Relaxed structures: I41/a BaMoO4(101) on P-3m1 Ge2Sb2Te5(0001)

2 cells of BaMoO4(101) on 5 of Ge2Sb2Te5(0001), with [11-1] along [1-100]; the film is strained by +3.5% and −2.3% in the plane and −0.4% along its normal. The learned potential PET-MAD placed the film on the substrate, for up to three pairs of terminations. DFT then relaxed up to 6 Å on each side of the interface, with the rest of the substrate held and the rest of the film rigid, and the same atoms of each slab alone.

The interface (16 Ba, 20 Ge, 16 Mo, 64 O, 20 Sb and 50 Te atoms), relaxed in r2SCAN+rVV10:
186
Lattice="0 7.3495 0 -10.6082 -3.6748 0 0 0 67.2" pbc="T T F"
Te -8.483 -2.448 6.926
Te -10.605 1.227 6.926
Te -6.362 1.227 6.926
Te -2.118 1.227 6.926
Te -4.24 4.902 6.926
Sb -10.603 -3.671 8.633
Sb -8.481 0.004 8.633
Sb -4.238 0.004 8.633
Sb -6.359 3.679 8.633
Sb -2.116 3.679 8.633
Te -10.606 -1.223 10.648
Te -6.363 -1.223 10.648
Te -8.485 2.452 10.648
Te -4.241 2.452 10.648
Te -2.12 6.127 10.648
Ge -8.486 -2.45 12.308
Ge -6.365 1.225 12.308
Ge -2.122 1.225 12.308
Ge -4.243 4.9 12.308
Ge 0 4.9 12.308
Te -8.486 0 14.027
Te -4.243 0 14.027
Te 0 0 14.027
Te -6.365 3.675 14.027
Te -2.122 3.675 14.027
Ge -6.365 -1.225 15.745
Ge -8.486 2.45 15.745
Ge -4.243 2.45 15.745
Ge 0 2.45 15.745
Ge -2.122 6.125 15.745
Te -8.486 -2.45 17.405
Te -6.365 1.225 17.405
Te -2.122 1.225 17.405
Te -4.243 4.9 17.405
Te 0 4.9 17.405
Sb -8.486 0 19.434
Sb -4.243 0 19.434
Sb 0 0 19.434
Sb -6.365 3.675 19.434
Sb -2.122 3.675 19.434
Te -6.365 -1.225 21.137
Te -8.486 2.45 21.137
Te -4.243 2.45 21.137
Te 0 2.45 21.137
Te -2.122 6.125 21.137
Te -8.486 -2.45 24.247
Te -6.365 1.225 24.247
Te -2.122 1.225 24.247
Te -4.243 4.9 24.247
Te 0 4.9 24.247
Sb -8.486 0 25.95
Sb -4.243 0 25.95
Sb 0 0 25.95
Sb -6.365 3.675 25.95
Sb -2.122 3.675 25.95
Te -6.365 -1.225 27.979
Te -8.486 2.45 27.979
Te -4.243 2.45 27.979
Te 0 2.45 27.979
Te -2.122 6.125 27.979
Ge -8.486 -2.45 29.638
Ge -6.365 1.225 29.638
Ge -2.122 1.225 29.638
Ge -4.243 4.9 29.638
Ge 0 4.9 29.638
Te -8.486 0 31.357
Te -4.243 0 31.357
Te 0 0 31.357
Te -6.365 3.675 31.357
Te -2.122 3.675 31.357
Ge -6.365 -1.225 33.076
Ge -8.486 2.45 33.076
Ge -4.243 2.45 33.076
Ge 0 2.45 33.076
Ge -2.122 6.125 33.076
Te -8.503 -2.44 34.75
Te -4.242 4.92 34.738
Te -6.367 1.228 34.762
Te -2.128 1.241 34.751
Te -0.006 4.921 34.766
Sb -4.257 -0.01 36.748
Sb -6.296 3.708 36.735
Sb -10.594 -3.648 36.785
Sb -8.547 -0.008 36.76
Sb -2.081 3.66 36.847
Te -8.433 2.473 38.403
Te -6.386 -1.185 38.454
Te -4.25 2.445 38.474
Te -2.125 6.137 38.505
Te -0.013 2.49 38.563
O -9.224 -2.115 41.287
O -3.971 -0.186 41.321
Ba -4.775 4.648 41.503
O -8.601 0.636 41.616
Ba -10.132 2.762 41.558
O -3.267 2.538 41.719
O -1.161 4.466 42.144
O -6.415 2.664 42.162
Mo -8.506 -0.938 42.388
Mo -3.219 0.94 42.444
O -6.801 -1.416 42.651
O -1.523 0.416 42.68
O -8.735 3.357 43.658
O -3.443 5.191 43.665
Mo -7.082 2.704 43.778
Mo -1.796 4.523 43.773
O -9.377 -0.88 43.941
O -4.082 0.974 44.002
O -7.176 1.108 44.547
O -1.868 2.94 44.569
O -0.693 5.556 44.712
O -6.013 3.727 44.763
Ba -5.53 -1.009 45.061
Ba -0.219 0.826 45.064
Ba -9.294 0.751 46.317
Ba -3.99 2.588 46.317
O -8.712 3.339 46.539
O -3.408 5.177 46.539
O -7.644 -1.39 46.808
O -2.34 0.448 46.808
O -5.436 0.495 47.261
O -0.132 2.333 47.261
Mo -7.73 4.37 47.592
Mo -2.426 6.207 47.592
O -6.104 3.698 47.801
O -0.8 5.536 47.801
O -7.844 1.279 48.64
O -2.54 3.117 48.64
Mo -6.222 0.598 48.85
Mo -0.918 2.436 48.85
O -8.52 -2.879 49.179
O -3.216 -1.042 49.179
O -6.318 -0.992 49.632
O -1.014 0.846 49.632
O -10.536 -0.211 49.898
O -5.231 1.626 49.898
Ba -9.964 2.379 50.127
Ba -4.66 4.216 50.127
Ba -8.425 -1.356 51.405
Ba -3.121 0.481 51.405
O -7.843 1.233 51.626
O -2.539 3.07 51.626
O -6.775 3.853 51.896
O -1.471 5.69 51.896
O -9.871 3.901 52.349
O -4.567 5.738 52.349
Mo -6.861 2.263 52.679
Mo -1.557 4.101 52.679
O -10.539 -0.246 52.889
O -5.235 1.591 52.889
O -6.975 -0.828 53.727
O -1.671 1.01 53.727
Mo -5.353 -1.508 53.937
Mo -0.049 0.329 53.937
O -7.651 2.364 54.266
O -2.347 4.201 54.266
O -5.449 4.251 54.719
O -0.145 6.088 54.719
O -9.667 -2.318 54.986
O -4.363 -0.481 54.986
Ba -9.095 0.272 55.214
Ba -3.791 2.109 55.214
Ba -7.561 3.861 56.481
Ba -2.256 5.698 56.481
O -7.015 -0.88 56.74
O -1.711 0.957 56.74
O -5.933 1.737 56.977
O -0.629 3.574 56.977
O -9.053 1.878 57.558
O -3.749 3.715 57.558
Mo -5.977 0.142 57.749
Mo -0.673 1.979 57.749
O -9.609 -2.298 57.89
O -4.305 -0.461 57.89
O -6.289 4.281 58.915
O -0.985 6.119 58.915
Mo -9.892 1.916 59.131
Mo -4.588 3.753 59.131
O -6.666 0.145 59.359
O -1.362 1.982 59.359
O -9.813 0.323 59.868
O -4.508 2.161 59.868
Ba -8.313 -1.787 60.07
Ba -3.009 0.051 60.07
O -9.139 3.073 60.218
O -3.835 4.91 60.218

The strained slab of I41/a BaMoO4(101) alone (16 Ba, 16 Mo and 64 O atoms), relaxed in r2SCAN+rVV10:
96
Lattice="0 7.3495 0 -10.6082 -3.6748 0 0 0 32" pbc="T T F"
O -9.217 -2.102 6.549
O -3.914 -0.265 6.549
Ba -10.082 2.773 6.723
Ba -4.779 4.61 6.723
O -8.589 0.659 6.895
O -3.285 2.496 6.895
O -6.439 2.673 7.401
O -1.135 4.51 7.402
Mo -8.493 -0.93 7.643
Mo -3.189 0.907 7.643
O -6.785 -1.422 7.882
O -1.481 0.415 7.881
O -8.772 3.306 8.892
O -3.468 5.144 8.892
Mo -7.104 2.689 9.021
Mo -1.8 4.527 9.021
O -9.346 -0.896 9.207
O -4.041 0.941 9.207
O -7.161 1.094 9.789
O -1.857 2.931 9.789
O -6.044 3.718 10.007
O -0.74 5.556 10.007
Ba -5.523 -1.023 10.299
Ba -0.219 0.815 10.299
Ba -9.294 0.738 11.559
Ba -3.99 2.575 11.559
O -8.712 3.326 11.78
O -3.408 5.164 11.78
O -7.644 -1.403 12.05
O -2.34 0.435 12.05
O -5.436 0.482 12.503
O -0.132 2.32 12.503
Mo -7.73 4.357 12.833
Mo -2.426 6.194 12.833
O -6.104 3.685 13.043
O -0.8 5.523 13.043
O -7.844 1.266 13.881
O -2.54 3.104 13.881
Mo -6.222 0.585 14.091
Mo -0.918 2.423 14.091
O -8.52 -2.892 14.42
O -3.216 -1.055 14.42
O -6.318 -1.005 14.873
O -1.014 0.833 14.873
O -10.536 -0.224 15.14
O -5.231 1.613 15.14
Ba -9.964 2.366 15.368
Ba -4.66 4.203 15.368
Ba -8.425 -1.369 16.646
Ba -3.121 0.468 16.646
O -7.843 1.219 16.867
O -2.539 3.057 16.867
O -6.775 3.84 17.137
O -1.471 5.677 17.137
O -9.871 3.888 17.59
O -4.567 5.725 17.59
Mo -6.861 2.25 17.92
Mo -1.557 4.088 17.92
O -10.539 -0.259 18.13
O -5.235 1.578 18.13
O -6.975 -0.84 18.969
O -1.671 0.997 18.969
Mo -5.353 -1.521 19.179
Mo -0.049 0.316 19.179
O -7.651 2.35 19.507
O -2.347 4.188 19.507
O -5.449 4.238 19.961
O -0.145 6.075 19.961
O -9.667 -2.331 20.227
O -4.363 -0.494 20.227
Ba -9.095 0.259 20.456
Ba -3.791 2.096 20.456
Ba -7.561 3.848 21.722
Ba -2.256 5.685 21.722
O -7.015 -0.893 21.982
O -1.711 0.944 21.982
O -5.933 1.724 22.219
O -0.629 3.561 22.219
O -9.053 1.865 22.8
O -3.749 3.702 22.8
Mo -5.977 0.129 22.991
Mo -0.673 1.966 22.991
O -9.609 -2.311 23.131
O -4.305 -0.474 23.131
O -6.289 4.268 24.156
O -0.985 6.106 24.156
Mo -9.892 1.903 24.372
Mo -4.588 3.74 24.372
O -6.666 0.132 24.6
O -1.362 1.969 24.6
O -9.813 0.31 25.11
O -4.508 2.148 25.11
Ba -8.313 -1.8 25.312
Ba -3.009 0.038 25.312
O -9.139 3.06 25.459
O -3.835 4.897 25.459
